Relaxed surfaces of PtCo3 (P2/c)

Miller indices refer to the conventional cell with roughly a = 8.3 Å, b = 5.2 Å, c = 4.5 Å, beta = 90.3°. A slab's termination, or an adsorbate's site, needn't be the most stable one. Unless it was free, the lattice is the bulk crystal's, which may come from another functional.

A (001) slab (24 Co and 8 Pt atoms, net moment 47.1 μB), relaxed in RPBE:
32
Lattice="5.2568 0 0 0 8.4297 0 0 0 21.852" pbc="T T F"
Pt 4.548 1.156 7.095
Co 2.005 1.118 7.231
Co 2.012 5.194 7.356
Co 4.578 5.173 7.378
Pt 0.697 7.313 7.716
Co 0.697 3.225 7.942
Co 3.26 7.357 7.87
Co 3.243 3.181 7.978
Pt 0.716 1.132 9.425
Co 3.274 1.108 9.411
Co 0.684 5.21 9.442
Co 3.235 5.219 9.438
Co 1.974 7.32 10.127
Pt 4.537 7.293 10.13
Co 2.005 3.224 10.18
Co 4.587 3.256 10.151
Co 1.974 1.138 11.725
Pt 4.537 1.166 11.722
Co 2.005 5.235 11.672
Co 4.587 5.203 11.701
Co 0.684 3.249 12.41
Co 3.235 3.24 12.414
Pt 0.716 7.327 12.427
Co 3.274 7.351 12.441
Co 0.697 5.234 13.91
Co 3.243 5.278 13.874
Co 3.26 1.102 13.982
Pt 0.697 1.145 14.136
Co 2.012 3.265 14.496
Co 4.578 3.286 14.474
Co 2.005 7.341 14.621
Pt 4.548 7.303 14.757

A (001) slab with O added as an adsorbate (48 Co, 1 O and 16 Pt atoms, net moment 95.3 μB), relaxed in RPBE with the first 32 atoms held:
65
Lattice="5.2568 8.4297 0 -5.2568 8.4297 0 0 0 21.852" pbc="T T F"
Pt -0.709 1.156 5.845
Pt -0.709 9.585 5.845
Co -3.252 9.548 5.981
Co 2.005 9.548 5.981
Co -0.679 5.173 6.128
Co 2.012 5.194 6.106
Co -0.679 13.603 6.128
Co 2.012 13.623 6.106
Pt -4.56 7.313 6.466
Pt 0.697 7.313 6.466
Co -1.996 7.357 6.62
Co 3.26 7.357 6.62
Co 0.697 3.225 6.692
Co -2.013 11.61 6.728
Co 3.243 11.61 6.728
Co 0.697 11.655 6.692
Co -2.022 5.219 8.188
Co 0.684 5.21 8.192
Co 3.235 5.219 8.188
Co -1.983 9.538 8.161
Co 3.274 9.538 8.161
Pt -4.54 9.561 8.175
Pt 0.716 9.561 8.175
Co 0.684 13.64 8.192
Co 2.005 3.224 8.93
Co -0.67 3.256 8.901
Co -3.283 7.32 8.877
Pt -0.719 7.293 8.88
Co 1.974 7.32 8.877
Pt 4.537 7.293 8.88
Co -0.67 11.686 8.901
Co 2.005 11.654 8.93
Co -3.25 5.232 10.418
Co -0.667 5.2 10.448
Co 2.014 5.233 10.433
Co -3.287 9.576 10.469
Pt -0.723 9.602 10.466
Co 1.969 9.578 10.468
Pt 4.527 9.592 10.463
Co -0.681 13.63 10.466
Co 0.688 3.241 11.162
Pt -4.538 7.326 11.169
Pt 0.724 7.333 11.169
Co 3.283 7.32 11.206
Co -1.979 7.354 11.189
Co -2.019 11.666 11.197
Co 0.679 11.679 11.166
Co 3.234 11.669 11.167
Co 0.641 5.233 12.624
Co -2.01 5.281 12.625
Co 0.73 13.674 12.637
Co 3.224 5.304 12.684
Co -2.003 9.502 12.713
Co 3.256 9.543 12.723
Pt 0.688 1.148 12.859
Pt 0.693 9.588 12.861
Co -0.676 3.283 13.228
Co 1.964 3.225 13.339
Co 2.013 11.697 13.251
Co -3.249 7.346 13.373
Co 2.01 7.39 13.366
Co -0.608 11.704 13.352
Pt -0.701 7.311 13.503
Pt 4.567 7.346 13.506
O -1.97 12.603 14.234
